Relaxed structures: R-3c LaCuO3(01-12) on Fm-3m Yb(100)

1 cell of LaCuO3(01-12) on 2 of Yb(100), with [2-1-10] along [001]; the film is strained by −0.9% and −2.2% in the plane and +1.7% along its normal. The learned potential PET-MAD placed the film on the substrate, for up to three pairs of terminations. DFT then relaxed up to 6 Å on each side of the interface, with the rest of the substrate held and the rest of the film rigid, and the same atoms of each slab alone.

The interface (6 Cu, 6 La, 18 O and 10 Yb atoms), relaxed in r2SCAN+rVV10:
40
Lattice="3.7827 3.7827 0 -3.7827 3.7827 0 0 0 38.4" pbc="T T F"
Yb 0 3.774 7.598
Yb 0 7.557 7.598
Yb -1.894 5.67 10.408
Yb 1.889 5.67 10.408
Yb 0 0 13.264
Yb 0 3.783 13.264
Yb 1.9 1.9 15.877
Yb 1.885 5.67 15.878
Yb 0.137 0.145 18.717
Yb -0.131 3.647 18.717
O 1.894 3.784 19.393
O 0.007 5.679 19.364
Cu 1.836 5.616 20.056
Cu -1.821 5.734 20.056
O 0.004 1.892 20.189
O -1.884 3.786 20.18
O 2.109 2.164 22.124
O 1.62 5.471 22.124
La -3.691 3.738 22.338
La 0.054 3.699 22.337
O -0.014 1.639 24.014
O -1.629 3.805 24.015
Cu 1.883 1.928 24.205
Cu 1.862 5.692 24.205
O 1.592 3.813 24.375
O -0.021 5.982 24.379
La -0.069 0.072 26.143
La -0.063 3.859 26.142
O 1.71 1.827 26.21
O -1.816 2.082 26.209
O 2.043 3.863 28.088
O -0.07 5.531 28.091
Cu -1.958 1.987 28.198
Cu 1.805 1.966 28.199
O -0.074 2.21 28.362
O -2.201 3.867 28.36
La 3.588 3.87 29.945
La -0.076 3.987 29.948
O 2.018 2.089 30.382
O 1.698 5.549 30.385

The strained slab of R-3c LaCuO3(01-12) alone (6 Cu, 6 La and 18 O atoms), relaxed in r2SCAN+rVV10:
30
Lattice="3.7827 3.7827 0 -3.7827 3.7827 0 0 0 24" pbc="T T F"
Cu -1.907 1.912 6.949
Cu 1.879 1.915 6.95
O -0.015 1.933 7.216
O -1.926 3.806 7.216
O 1.907 3.806 7.17
O -0.015 5.666 7.171
La -0.013 0.021 8.82
La -0.012 3.803 8.819
O 1.927 1.987 9.106
O 1.804 5.647 9.106
O -0.029 1.67 10.91
O -1.661 3.822 10.909
Cu -1.913 1.937 10.961
Cu 1.855 1.922 10.961
O 1.651 3.823 11.132
O -0.031 5.924 11.132
La -0.058 0.061 12.83
La -0.052 3.848 12.829
O 1.721 1.816 12.897
O -1.805 2.072 12.895
O 2.054 3.853 14.774
O -0.059 5.521 14.777
Cu -1.947 1.976 14.884
Cu 1.816 1.956 14.885
O -0.063 2.2 15.048
O -2.19 3.856 15.046
La 3.599 3.86 16.632
La -0.066 3.976 16.635
O 2.029 2.079 17.068
O 1.708 5.539 17.071
